Relaxed structures from a DFT study of the reaction Si-H* + AlEt3 → Si-AlEt2* + C2H6 (ligand exchange on a hydrogen-ended surface) on Si(100)-(2×1), with one H on each dimer atom

They can include metastable forms and reference structures, such as a clean host or a free molecule. Learned potentials proposed many of the starting structures, and made any amorphous part.

A slab (AlC6H39Si56), relaxed in r2SCAN+rVV10 with the first 32 atoms held:
102
Lattice="10.8715 0 0 0 10.8715 0 0 0 27.5" pbc="T T F"
H 0.806 0.806 6.005
H 6.239 0.804 6
H 1.912 1.912 6.005
H 7.35 1.914 6
H 3.524 3.524 6.005
H 8.957 3.522 6
H 4.63 4.63 6.005
H 10.068 4.632 6
H 0.804 6.239 6
H 6.242 6.242 6.005
H 7.348 7.348 6.005
H 1.914 7.35 6
H 3.522 8.957 6
H 8.959 8.959 6.005
H 4.632 10.068 6
H 10.066 10.066 6.005
Si 0 0 6.928
Si 5.436 0 6.928
Si 2.718 2.718 6.928
Si 8.154 2.718 6.928
Si 0 5.436 6.928
Si 5.436 5.436 6.928
Si 2.718 8.154 6.928
Si 8.154 8.154 6.928
Si 4.077 1.359 8.287
Si 9.513 1.359 8.287
Si 1.359 4.077 8.287
Si 6.795 4.077 8.287
Si 4.077 6.795 8.287
Si 9.513 6.795 8.287
Si 1.359 9.513 8.287
Si 6.795 9.513 8.287
Si 8.129 0.024 9.644
Si 5.46 2.693 9.643
Si 10.848 2.741 9.642
Si 8.177 5.412 9.644
Si 2.695 5.458 9.643
Si 0.022 8.132 9.643
Si 5.414 8.178 9.642
Si 2.742 10.849 9.644
Si 1.359 1.362 10.916
Si 4.078 4.074 10.916
Si 6.794 6.795 10.917
Si 9.51 9.514 10.918
Si 6.794 1.358 11.088
Si 9.51 4.072 11.084
Si 1.358 6.795 11.081
Si 4.083 9.516 11.084
Si 10.869 0.005 12.23
Si 2.723 2.714 12.233
Si 5.436 5.434 12.229
Si 8.153 8.153 12.235
Si 5.436 0.004 12.495
Si 8.148 2.717 12.492
Si 10.87 5.432 12.477
Si 2.723 8.155 12.475
Si 9.594 1.29 13.735
Si 4 1.438 13.739
Si 1.436 4.001 13.714
Si 6.714 4.155 13.729
Si 4.153 6.719 13.716
Si 9.434 6.86 13.719
Si 6.865 9.428 13.736
Si 1.291 9.595 13.708
Si 2.204 0.508 14.947
Si 0.514 2.22 14.946
Si 4.919 3.239 14.947
Si 3.216 4.938 14.937
Si 7.645 5.939 14.948
Si 5.937 7.636 14.95
Si 10.4 8.633 14.927
Si 8.694 10.331 14.915
H 2.555 0.123 16.344
H 0.149 2.616 16.335
H 5.286 2.885 16.346
H 2.835 5.32 16.328
H 8.019 5.562 16.34
H 5.541 8.004 16.339
H 10.807 8.251 16.306
H 8.306 10.715 16.329
H 5.712 0.028 16.517
H 8.24 2.455 16.549
C 5.445 0.016 17.581
C 8.243 2.71 17.616
H 8.804 7.634 17.631
H 4.44 10.461 17.649
H 8.696 3.704 17.701
H 5.373 1.06 17.895
H 7.196 2.807 17.914
H 6.435 9.05 18.149
H 10.044 1.66 18.203
H 10.589 9.406 18.25
C 6.467 10.114 18.416
Al 8.363 10.656 18.385
C 8.974 1.657 18.452
C 9.164 7.814 18.65
C 9.669 9.25 18.827
H 9.931 7.06 18.852
H 8.32 7.604 19.312
H 8.942 1.956 19.51
H 6.158 10.137 19.472
H 9.981 9.401 19.87

A slab (AlC6H39Si56), relaxed in r2SCAN+rVV10 with the first 32 atoms held:
102
Lattice="10.8715 0 0 0 10.8715 0 0 0 27.5" pbc="T T F"
H 0.806 0.806 6.005
H 6.239 0.804 6
H 1.912 1.912 6.005
H 7.35 1.914 6
H 3.524 3.524 6.005
H 8.957 3.522 6
H 4.63 4.63 6.005
H 10.068 4.632 6
H 0.804 6.239 6
H 6.242 6.242 6.005
H 7.348 7.348 6.005
H 1.914 7.35 6
H 3.522 8.957 6
H 8.959 8.959 6.005
H 4.632 10.068 6
H 10.066 10.066 6.005
Si 0 0 6.928
Si 5.436 0 6.928
Si 2.718 2.718 6.928
Si 8.154 2.718 6.928
Si 0 5.436 6.928
Si 5.436 5.436 6.928
Si 2.718 8.154 6.928
Si 8.154 8.154 6.928
Si 4.077 1.359 8.287
Si 9.513 1.359 8.287
Si 1.359 4.077 8.287
Si 6.795 4.077 8.287
Si 4.077 6.795 8.287
Si 9.513 6.795 8.287
Si 1.359 9.513 8.287
Si 6.795 9.513 8.287
Si 8.13 0.022 9.643
Si 5.46 2.693 9.643
Si 10.848 2.741 9.643
Si 8.177 5.414 9.644
Si 2.694 5.459 9.642
Si 0.022 8.13 9.644
Si 5.413 8.178 9.644
Si 2.743 10.848 9.643
Si 1.363 1.361 10.916
Si 4.077 4.076 10.913
Si 6.794 6.797 10.919
Si 9.509 9.511 10.919
Si 6.796 1.356 11.085
Si 9.513 4.078 11.083
Si 1.357 6.794 11.084
Si 4.079 9.514 11.086
Si 2.721 2.719 12.232
Si 5.435 5.433 12.228
Si 8.151 8.154 12.241
Si 0.004 10.869 12.227
Si 5.436 0.003 12.491
Si 8.151 2.721 12.483
Si -0.001 5.435 12.486
Si 2.718 8.152 12.481
Si 9.603 1.296 13.715
Si 4.003 1.44 13.728
Si 1.437 4 13.724
Si 6.714 4.153 13.724
Si 4.153 6.715 13.717
Si 9.431 6.865 13.73
Si 6.858 9.429 13.74
Si 1.286 9.59 13.72
Si 2.219 0.503 14.94
Si 0.519 2.21 14.95
Si 3.223 4.933 14.944
Si 10.38 8.645 14.946
Si 8.685 10.356 14.901
Si 4.927 3.23 14.95
Si 7.643 5.933 14.953
Si 5.934 7.631 14.955
H 2.605 0.107 16.32
H 0.13 2.591 16.338
H 5.312 2.867 16.344
H 2.838 5.321 16.333
H 8.023 5.541 16.342
H 5.526 7.998 16.338
H 10.749 8.269 16.339
H 8.304 10.822 16.293
H 5.487 0.008 16.49
H 8.119 8.097 17.107
H 0.211 10.841 17.106
C 5.284 0.076 17.566
H 4.41 0.725 17.68
H 4.986 9.947 17.891
H 6.745 1.608 18.021
C 8.042 8.405 18.16
C 0.252 10.818 18.201
C 6.501 0.586 18.339
Al 8.149 10.378 18.269
H 7.027 8.101 18.449
H 1.109 0.562 18.492
H 0.483 9.787 18.479
H 9.672 1.495 18.612
H 10.092 7.824 18.655
C 9.806 0.424 18.816
H 8.921 6.539 18.918
C 9.07 7.621 18.985
H 6.237 0.687 19.402
H 9.875 0.36 19.911
H 9.023 7.885 20.044

A slab (AlC6H39Si56), relaxed in r2SCAN+rVV10 with the first 32 atoms held:
102
Lattice="10.8715 0 0 0 10.8715 0 0 0 27.5" pbc="T T F"
H 0.806 0.806 6.005
H 6.239 0.804 6
H 1.912 1.912 6.005
H 7.35 1.914 6
H 3.524 3.524 6.005
H 8.957 3.522 6
H 4.63 4.63 6.005
H 10.068 4.632 6
H 0.804 6.239 6
H 6.242 6.242 6.005
H 7.348 7.348 6.005
H 1.914 7.35 6
H 3.522 8.957 6
H 8.959 8.959 6.005
H 4.632 10.068 6
H 10.066 10.066 6.005
Si 0 0 6.928
Si 5.436 0 6.928
Si 2.718 2.718 6.928
Si 8.154 2.718 6.928
Si 0 5.436 6.928
Si 5.436 5.436 6.928
Si 2.718 8.154 6.928
Si 8.154 8.154 6.928
Si 4.077 1.359 8.287
Si 9.513 1.359 8.287
Si 1.359 4.077 8.287
Si 6.795 4.077 8.287
Si 4.077 6.795 8.287
Si 9.513 6.795 8.287
Si 1.359 9.513 8.287
Si 6.795 9.513 8.287
Si 8.132 0.024 9.644
Si 5.46 2.694 9.643
Si 10.847 2.741 9.644
Si 8.177 5.412 9.642
Si 2.695 5.46 9.644
Si 0.023 8.131 9.644
Si 5.411 8.177 9.644
Si 2.74 10.848 9.642
Si 1.36 1.359 10.917
Si 4.079 4.077 10.915
Si 6.792 6.79 10.915
Si 9.514 9.514 10.92
Si 6.797 1.36 11.084
Si 9.512 4.078 11.084
Si 1.358 6.797 11.086
Si 4.073 9.512 11.083
Si 0.006 -0.001 12.238
Si 2.719 2.72 12.227
Si 5.439 5.431 12.236
Si 8.152 8.149 12.227
Si 5.43 0.004 12.478
Si 8.151 2.723 12.489
Si -0.001 5.436 12.484
Si 2.716 8.154 12.49
Si 9.602 1.3 13.725
Si 3.999 1.439 13.72
Si 1.438 4.001 13.719
Si 6.718 4.154 13.74
Si 4.155 6.715 13.722
Si 9.429 6.868 13.723
Si 6.853 9.426 13.71
Si 1.286 9.593 13.74
Si 3.224 4.929 14.943
Si 5.939 7.642 14.948
Si 10.364 8.648 14.949
Si 8.666 10.352 14.882
Si 2.222 0.512 14.955
Si 0.521 2.219 14.954
Si 4.924 3.222 14.951
Si 7.647 5.945 14.958
H 2.625 0.139 16.342
H 0.145 2.624 16.337
H 5.284 2.834 16.346
H 2.84 5.309 16.335
H 8.034 5.575 16.349
H 5.541 8.028 16.331
H 10.71 8.271 16.348
H 8.198 10.779 16.256
H 8.096 2.481 16.595
H 0.145 10.834 17.055
H 8.051 8.25 17.567
C 8.054 2.624 17.682
H 7.402 3.486 17.86
H 9.061 2.912 17.997
H 6.548 1.121 18.092
C 10.687 10.869 18.104
Al 8.722 10.636 18.174
H 5.857 9.402 18.258
H 0.075 1.013 18.43
C 7.574 1.358 18.399
C 7.96 8.843 18.49
H 0.402 8.819 18.591
H 1.7 9.987 18.82
C 0.619 9.841 18.911
C 6.498 8.856 18.956
H 6.077 7.851 19.062
H 8.578 8.3 19.218
H 7.502 1.56 19.478
H 6.396 9.352 19.924
H 0.378 9.893 19.977

A slab (AlC6H39Si56), relaxed in r2SCAN+rVV10 with the first 32 atoms held:
102
Lattice="10.8715 0 0 0 10.8715 0 0 0 27.5" pbc="T T F"
H 0.806 0.806 6.006
H 6.239 0.804 6
H 1.912 1.912 6.006
H 7.35 1.914 6
H 3.524 3.524 6.006
H 8.957 3.522 6
H 4.63 4.63 6.006
H 10.068 4.632 6
H 0.804 6.239 6
H 6.242 6.242 6.006
H 7.348 7.348 6.006
H 1.914 7.35 6
H 3.522 8.957 6
H 8.959 8.959 6.006
H 4.632 10.068 6
H 10.066 10.066 6.006
Si 0 0 6.928
Si 5.436 0 6.928
Si 2.718 2.718 6.928
Si 8.154 2.718 6.928
Si 0 5.436 6.928
Si 5.436 5.436 6.928
Si 2.718 8.154 6.928
Si 8.154 8.154 6.928
Si 4.077 1.359 8.287
Si 9.513 1.359 8.287
Si 1.359 4.077 8.287
Si 6.795 4.077 8.287
Si 4.077 6.795 8.287
Si 9.513 6.795 8.287
Si 1.359 9.513 8.287
Si 6.795 9.513 8.287
Si 8.129 0.023 9.644
Si 5.459 2.693 9.644
Si 10.849 2.742 9.643
Si 8.176 5.415 9.643
Si 2.696 5.457 9.644
Si 0.022 8.13 9.645
Si 5.413 8.179 9.643
Si 2.743 10.849 9.641
Si 1.365 1.362 10.913
Si 4.077 4.074 10.919
Si 6.794 6.797 10.918
Si 9.509 9.511 10.919
Si 6.793 1.356 11.087
Si 9.51 4.078 11.08
Si 1.36 6.793 11.084
Si 4.079 9.517 11.084
Si 0.007 0 12.221
Si 2.72 2.715 12.238
Si 5.438 5.434 12.23
Si 8.149 8.155 12.241
Si 5.431 0.005 12.496
Si 8.148 2.722 12.481
Si 10.87 5.433 12.482
Si 2.722 8.155 12.478
Si 9.603 1.297 13.704
Si 3.999 1.438 13.743
Si 1.431 3.998 13.724
Si 6.716 4.153 13.728
Si 4.155 6.719 13.717
Si 9.433 6.863 13.725
Si 6.851 9.427 13.741
Si 1.289 9.591 13.714
Si 4.917 3.245 14.946
Si 3.215 4.941 14.936
Si 10.384 8.644 14.934
Si 8.69 10.349 14.875
Si 2.209 0.5 14.951
Si 0.512 2.207 14.95
Si 7.652 5.931 14.953
Si 5.942 7.624 14.958
H 2.562 0.1 16.342
H 0.129 2.581 16.342
H 5.283 2.909 16.348
H 2.839 5.322 16.329
H 8.032 5.553 16.345
H 10.745 8.289 16.336
H 8.386 10.809 16.28
H 5.534 0.558 16.401
H 5.554 7.969 16.354
H 8.327 2.439 16.62
H 4.987 9.999 17.236
C 5.524 0.07 17.387
H 8.063 8.219 17.502
C 8.185 2.612 17.694
H 7.161 2.973 17.815
H 3.748 1.211 18.031
H 8.85 3.436 17.97
Al 7.387 10.629 17.971
C 4.752 0.949 18.384
C 8.034 8.821 18.423
H 9.504 1.082 18.477
C 8.438 1.342 18.516
H 10.171 9.279 18.51
H 5.271 1.889 18.589
H 7.286 8.312 19.046
C 9.404 8.781 19.11
H 4.625 0.442 19.345
H 9.755 7.761 19.297
H 8.243 1.553 19.577
H 9.381 9.298 20.073

A slab (AlC4H33Si56), relaxed in r2SCAN+rVV10 with the first 32 atoms held:
94
Lattice="10.8715 0 0 0 10.8715 0 0 0 27.5" pbc="T T F"
H 0.806 0.806 6.005
H 6.239 0.804 6
H 1.912 1.912 6.005
H 7.35 1.914 6
H 3.524 3.524 6.005
H 8.957 3.522 6
H 4.63 4.63 6.005
H 10.068 4.632 6
H 0.804 6.239 6
H 6.242 6.242 6.005
H 7.348 7.348 6.005
H 1.914 7.35 6
H 3.522 8.957 6
H 8.959 8.959 6.005
H 4.632 10.068 6
H 10.066 10.066 6.005
Si 0 0 6.928
Si 5.436 0 6.928
Si 2.718 2.718 6.928
Si 8.154 2.718 6.928
Si 0 5.436 6.928
Si 5.436 5.436 6.928
Si 2.718 8.154 6.928
Si 8.154 8.154 6.928
Si 4.077 1.359 8.287
Si 9.513 1.359 8.287
Si 1.359 4.077 8.287
Si 6.795 4.077 8.287
Si 4.077 6.795 8.287
Si 9.513 6.795 8.287
Si 1.359 9.513 8.287
Si 6.795 9.513 8.287
Si 8.131 0.023 9.642
Si 5.461 2.693 9.641
Si 10.849 2.744 9.646
Si 8.177 5.412 9.642
Si 2.693 5.46 9.644
Si 0.022 8.131 9.642
Si 5.41 8.177 9.646
Si 2.742 10.847 9.643
Si 1.36 1.357 10.915
Si 4.078 4.075 10.912
Si 6.796 6.793 10.915
Si 9.513 9.512 10.916
Si 6.795 1.359 11.082
Si 9.516 4.084 11.089
Si 1.356 6.798 11.085
Si 4.069 9.509 11.089
Si 10.87 0.002 12.229
Si 2.72 2.719 12.227
Si 5.435 5.434 12.227
Si 8.151 8.155 12.229
Si 8.161 2.715 12.48
Si -0.001 5.451 12.496
Si 2.702 8.155 12.497
Si 5.438 10.864 12.48
Si 9.58 1.266 13.717
Si 4 1.426 13.715
Si 1.439 4.002 13.721
Si 6.727 4.154 13.715
Si 4.152 6.715 13.722
Si 9.431 6.896 13.741
Si 6.887 9.445 13.718
Si 1.257 9.594 13.742
Si 2.207 0.513 14.941
Si 0.503 2.211 14.927
Si 4.937 3.217 14.921
Si 3.231 4.922 14.946
Si 7.641 5.946 14.94
Si 5.943 7.65 14.928
Si 10.315 8.709 14.98
Si 8.597 10.428 15.024
H 2.584 0.146 16.34
H 0.155 2.599 16.325
H 5.337 2.817 16.309
H 2.863 5.29 16.346
H 8.008 5.572 16.339
H 5.559 7.994 16.328
H 10.722 8.301 16.358
H 8.438 2.978 16.641
H 5.187 10.538 16.674
Al 7.468 0.685 16.923
C 8.257 2.371 17.541
C 5.796 10.753 17.564
H 9.268 2.14 17.901
H 6.051 9.756 17.948
H 4.628 1.611 18.211
H 6.511 3.49 18.234
C 4.96 0.644 18.597
C 7.503 3.201 18.586
H 8.038 4.123 18.832
H 4.063 0.086 18.881
H 5.523 0.842 19.511
H 7.363 2.648 19.517

A slab (AlC4H33Si56), relaxed in r2SCAN+rVV10 with the first 32 atoms held:
94
Lattice="10.8715 0 0 0 10.8715 0 0 0 27.5" pbc="T T F"
H 0.806 0.806 6.005
H 6.239 0.804 6
H 1.912 1.912 6.005
H 7.35 1.914 6
H 3.524 3.524 6.005
H 8.957 3.522 6
H 4.63 4.63 6.005
H 10.068 4.632 6
H 0.804 6.239 6
H 6.242 6.242 6.005
H 7.348 7.348 6.005
H 1.914 7.35 6
H 3.522 8.957 6
H 8.959 8.959 6.005
H 4.632 10.068 6
H 10.066 10.066 6.005
Si 0 0 6.928
Si 5.436 0 6.928
Si 2.718 2.718 6.928
Si 8.154 2.718 6.928
Si 0 5.436 6.928
Si 5.436 5.436 6.928
Si 2.718 8.154 6.928
Si 8.154 8.154 6.928
Si 4.077 1.359 8.287
Si 9.513 1.359 8.287
Si 1.359 4.077 8.287
Si 6.795 4.077 8.287
Si 4.077 6.795 8.287
Si 9.513 6.795 8.287
Si 1.359 9.513 8.287
Si 6.795 9.513 8.287
Si 8.131 0.023 9.643
Si 5.461 2.693 9.64
Si 10.848 2.744 9.645
Si 8.177 5.412 9.643
Si 2.693 5.46 9.644
Si 0.021 8.131 9.642
Si 5.411 8.175 9.646
Si 2.743 10.847 9.642
Si 1.361 1.357 10.912
Si 4.079 4.076 10.912
Si 6.796 6.793 10.918
Si 9.512 9.512 10.917
Si 6.796 1.361 11.083
Si 9.514 4.083 11.089
Si 1.354 6.797 11.084
Si 4.072 9.509 11.088
Si 0.001 0.002 12.226
Si 2.718 2.72 12.224
Si 5.437 5.431 12.231
Si 8.15 8.157 12.233
Si 8.159 2.717 12.484
Si 10.868 5.449 12.496
Si 2.704 8.153 12.492
Si 5.44 10.866 12.479
Si 9.585 1.267 13.714
Si 3.998 1.429 13.709
Si 1.438 4.002 13.719
Si 6.725 4.153 13.727
Si 4.15 6.713 13.718
Si 9.427 6.892 13.742
Si 6.886 9.449 13.724
Si 1.262 9.593 13.737
Si 2.211 0.511 14.936
Si 0.507 2.209 14.925
Si 4.93 3.212 14.929
Si 3.229 4.922 14.945
Si 7.635 5.954 14.949
Si 5.933 7.657 14.928
Si 10.324 8.702 14.973
Si 8.614 10.424 15.017
H 2.593 0.144 16.334
H 0.159 2.595 16.324
H 5.31 2.799 16.318
H 2.855 5.293 16.342
H 8.002 5.586 16.35
H 5.53 8.01 16.321
H 10.728 8.299 16.354
H 8.348 3.017 16.631
Al 7.611 0.616 17.01
H 5.436 10.202 17.306
C 8.256 2.394 17.531
H 9.294 2.266 17.868
H 7.311 8.603 17.996
C 6.229 10.511 17.998
H 6.423 3.326 18.27
C 7.443 3.124 18.605
H 5.747 0.299 18.729
C 6.806 9.27 18.701
H 7.89 4.086 18.872
H 6.03 8.68 19.196
H 7.365 2.536 19.523
H 7.539 9.543 19.465

A slab (AlC4H33Si56), relaxed in r2SCAN+rVV10 with the first 32 atoms held:
94
Lattice="10.8715 0 0 0 10.8715 0 0 0 27.5" pbc="T T F"
H 0.806 0.806 6.005
H 6.239 0.804 6
H 1.912 1.912 6.005
H 7.35 1.914 6
H 3.524 3.524 6.005
H 8.957 3.522 6
H 4.63 4.63 6.005
H 10.068 4.632 6
H 0.804 6.239 6
H 6.242 6.242 6.005
H 7.348 7.348 6.005
H 1.914 7.35 6
H 3.522 8.957 6
H 8.959 8.959 6.005
H 4.632 10.068 6
H 10.066 10.066 6.005
Si 0 0 6.928
Si 5.436 0 6.928
Si 2.718 2.718 6.928
Si 8.154 2.718 6.928
Si 0 5.436 6.928
Si 5.436 5.436 6.928
Si 2.718 8.154 6.928
Si 8.154 8.154 6.928
Si 4.077 1.359 8.287
Si 9.513 1.359 8.287
Si 1.359 4.077 8.287
Si 6.795 4.077 8.287
Si 4.077 6.795 8.287
Si 9.513 6.795 8.287
Si 1.359 9.513 8.287
Si 6.795 9.513 8.287
Si 8.131 0.023 9.642
Si 5.461 2.692 9.64
Si 10.848 2.744 9.645
Si 8.177 5.413 9.644
Si 2.694 5.46 9.643
Si 0.021 8.132 9.642
Si 5.411 8.176 9.646
Si 2.743 10.847 9.643
Si 1.359 1.357 10.914
Si 4.08 4.075 10.91
Si 6.796 6.795 10.919
Si 9.511 9.513 10.917
Si 6.796 1.359 11.083
Si 9.514 4.082 11.089
Si 1.355 6.797 11.083
Si 4.072 9.51 11.089
Si 10.869 0.002 12.229
Si 2.719 2.72 12.223
Si 5.436 5.431 12.229
Si 8.15 8.159 12.235
Si 8.16 2.714 12.484
Si 10.869 5.449 12.493
Si 2.704 8.153 12.492
Si 5.441 10.865 12.482
Si 9.582 1.265 13.721
Si 4 1.428 13.71
Si 1.44 4.002 13.716
Si 6.724 4.151 13.721
Si 4.15 6.713 13.718
Si 9.43 6.891 13.739
Si 6.887 9.449 13.732
Si 1.26 9.591 13.735
Si 2.209 0.508 14.931
Si 0.51 2.21 14.922
Si 4.931 3.216 14.927
Si 3.228 4.923 14.944
Si 7.64 5.947 14.941
Si 5.938 7.647 14.927
Si 10.323 8.7 14.974
Si 8.612 10.424 15.031
H 2.582 0.137 16.33
H 0.178 2.597 16.324
H 5.313 2.811 16.317
H 2.856 5.294 16.342
H 8.007 5.58 16.341
H 5.544 7.979 16.328
H 10.733 8.295 16.353
H 8.299 2.987 16.491
Al 7.641 0.605 17.055
C 8.254 2.43 17.438
H 9.31 2.324 17.723
H 6.012 9.618 17.658
H 4.534 0.829 17.795
H 6.479 3.439 18.214
C 6.34 10.525 18.173
C 7.516 3.25 18.5
C 5.122 0.464 18.64
H 7.987 4.224 18.661
H 6.895 10.16 19.051
H 5.415 1.338 19.224
H 4.45 10.737 19.262
H 7.494 2.736 19.464

A slab (AlC4H33Si56), relaxed in r2SCAN+rVV10 with the first 32 atoms held:
94
Lattice="10.8715 0 0 0 10.8715 0 0 0 27.5" pbc="T T F"
H 0.806 0.806 6.006
H 6.239 0.804 6
H 1.912 1.912 6.006
H 7.35 1.914 6
H 3.524 3.524 6.006
H 8.957 3.522 6
H 4.63 4.63 6.006
H 10.068 4.632 6
H 0.804 6.239 6
H 6.242 6.242 6.006
H 7.348 7.348 6.006
H 1.914 7.35 6
H 3.522 8.957 6
H 8.959 8.959 6.006
H 4.632 10.068 6
H 10.066 10.066 6.006
Si 0 0 6.928
Si 5.436 0 6.928
Si 2.718 2.718 6.928
Si 8.154 2.718 6.928
Si 0 5.436 6.928
Si 5.436 5.436 6.928
Si 2.718 8.154 6.928
Si 8.154 8.154 6.928
Si 4.077 1.359 8.287
Si 9.513 1.359 8.287
Si 1.359 4.077 8.287
Si 6.795 4.077 8.287
Si 4.077 6.795 8.287
Si 9.513 6.795 8.287
Si 1.359 9.513 8.287
Si 6.795 9.513 8.287
Si 8.13 0.024 9.644
Si 5.459 2.694 9.643
Si 10.848 2.742 9.643
Si 8.177 5.412 9.644
Si 2.694 5.46 9.644
Si 0.022 8.132 9.643
Si 5.413 8.176 9.645
Si 2.745 10.847 9.642
Si 1.361 1.359 10.91
Si 4.078 4.078 10.915
Si 6.796 6.793 10.919
Si 9.512 9.512 10.918
Si 6.795 1.36 11.085
Si 9.511 4.077 11.086
Si 1.356 6.796 11.084
Si 4.079 9.512 11.087
Si 0.002 0.004 12.224
Si 2.716 2.72 12.225
Si 5.436 5.435 12.233
Si 8.152 8.155 12.235
Si 8.155 2.716 12.488
Si 10.866 5.441 12.486
Si 2.713 8.156 12.484
Si 5.442 10.869 12.488
Si 9.584 1.267 13.717
Si 3.997 1.434 13.715
Si 1.433 4.003 13.717
Si 6.717 4.152 13.73
Si 4.151 6.721 13.72
Si 9.429 6.877 13.733
Si 6.889 9.444 13.732
Si 1.272 9.591 13.721
Si 2.207 0.509 14.933
Si 0.503 2.21 14.926
Si 4.914 3.227 14.934
Si 3.218 4.933 14.937
Si 5.937 7.655 14.938
Si 10.348 8.678 14.947
Si 7.638 5.945 14.951
Si 8.649 10.395 15.005
H 2.585 0.137 16.331
H 0.143 2.587 16.327
H 5.269 2.842 16.333
H 2.842 5.306 16.334
H 8.012 5.565 16.346
H 5.544 8.03 16.331
H 10.763 8.279 16.326
H 7.758 2.774 16.639
Al 7.95 0.309 17.227
H 7.876 8.047 17.459
C 8.007 2.24 17.565
H 9.064 2.488 17.737
C 8.032 8.482 18.45
H 6.291 9.77 18.474
H 6.094 2.554 18.581
H 9.113 8.53 18.603
C 7.382 9.867 18.565
C 7.157 2.757 18.731
H 7.261 3.837 18.866
H 7.631 7.772 19.177
H 7.541 10.282 19.568
H 7.44 2.283 19.674

A slab (AlC4H33Si56), relaxed in r2SCAN+rVV10 with the first 32 atoms held:
94
Lattice="10.8715 0 0 0 10.8715 0 0 0 27.5" pbc="T T F"
H 0.806 0.806 6.006
H 6.239 0.804 6
H 1.912 1.912 6.006
H 7.35 1.914 6
H 3.524 3.524 6.006
H 8.957 3.522 6
H 4.63 4.63 6.006
H 10.068 4.632 6
H 0.804 6.239 6
H 6.242 6.242 6.006
H 7.348 7.348 6.006
H 1.914 7.35 6
H 3.522 8.957 6
H 8.959 8.959 6.006
H 4.632 10.068 6
H 10.066 10.066 6.006
Si 0 0 6.928
Si 5.436 0 6.928
Si 2.718 2.718 6.928
Si 8.154 2.718 6.928
Si 0 5.436 6.928
Si 5.436 5.436 6.928
Si 2.718 8.154 6.928
Si 8.154 8.154 6.928
Si 4.077 1.359 8.287
Si 9.513 1.359 8.287
Si 1.359 4.077 8.287
Si 6.795 4.077 8.287
Si 4.077 6.795 8.287
Si 9.513 6.795 8.287
Si 1.359 9.513 8.287
Si 6.795 9.513 8.287
Si 8.131 0.024 9.644
Si 5.46 2.694 9.643
Si 10.85 2.741 9.645
Si 8.178 5.409 9.642
Si 2.694 5.46 9.644
Si 0.022 8.132 9.643
Si 5.412 8.178 9.643
Si 2.742 10.848 9.644
Si 1.36 1.358 10.919
Si 4.076 4.076 10.915
Si 6.795 6.793 10.911
Si 9.513 9.514 10.918
Si 6.794 1.359 11.085
Si 9.514 4.075 11.087
Si 1.358 6.798 11.084
Si 4.076 9.515 11.087
Si -0.001 0.002 12.236
Si 2.72 2.718 12.233
Si 5.435 5.438 12.226
Si 8.15 8.152 12.225
Si 5.438 -0.001 12.488
Si 8.157 2.712 12.489
Si 10.87 5.442 12.485
Si 2.712 8.159 12.488
Si 9.581 1.264 13.733
Si 4.002 1.437 13.73
Si 1.434 4.003 13.72
Si 6.72 4.157 13.716
Si 4.152 6.721 13.719
Si 9.434 6.882 13.723
Si 6.887 9.441 13.718
Si 1.277 9.596 13.734
Si 0.499 2.218 14.938
Si 4.928 3.237 14.935
Si 3.222 4.935 14.939
Si 7.645 5.947 14.935
Si 5.944 7.652 14.928
Si 10.347 8.678 14.95
Si 2.209 0.516 14.951
Si 8.628 10.378 15.008
H 2.589 0.143 16.346
H 0.123 2.612 16.331
H 5.315 2.88 16.333
H 2.849 5.31 16.336
H 8.017 5.568 16.333
H 5.567 8.013 16.328
H 10.746 8.263 16.329
H 5.357 0.357 16.661
Al 7.837 0.213 17.227
H 0.082 0.276 17.434
C 5.911 0.134 17.582
H 5.689 9.945 17.774
C 10.539 0.156 18.439
H 9.244 1.893 18.447
C 9.153 0.802 18.556
H 5.552 2.053 18.568
H 10.5 9.953 18.635
C 5.394 0.987 18.746
H 4.323 0.846 18.913
H 0.39 0.589 19.136
H 8.746 0.657 19.563
H 5.903 0.741 19.681
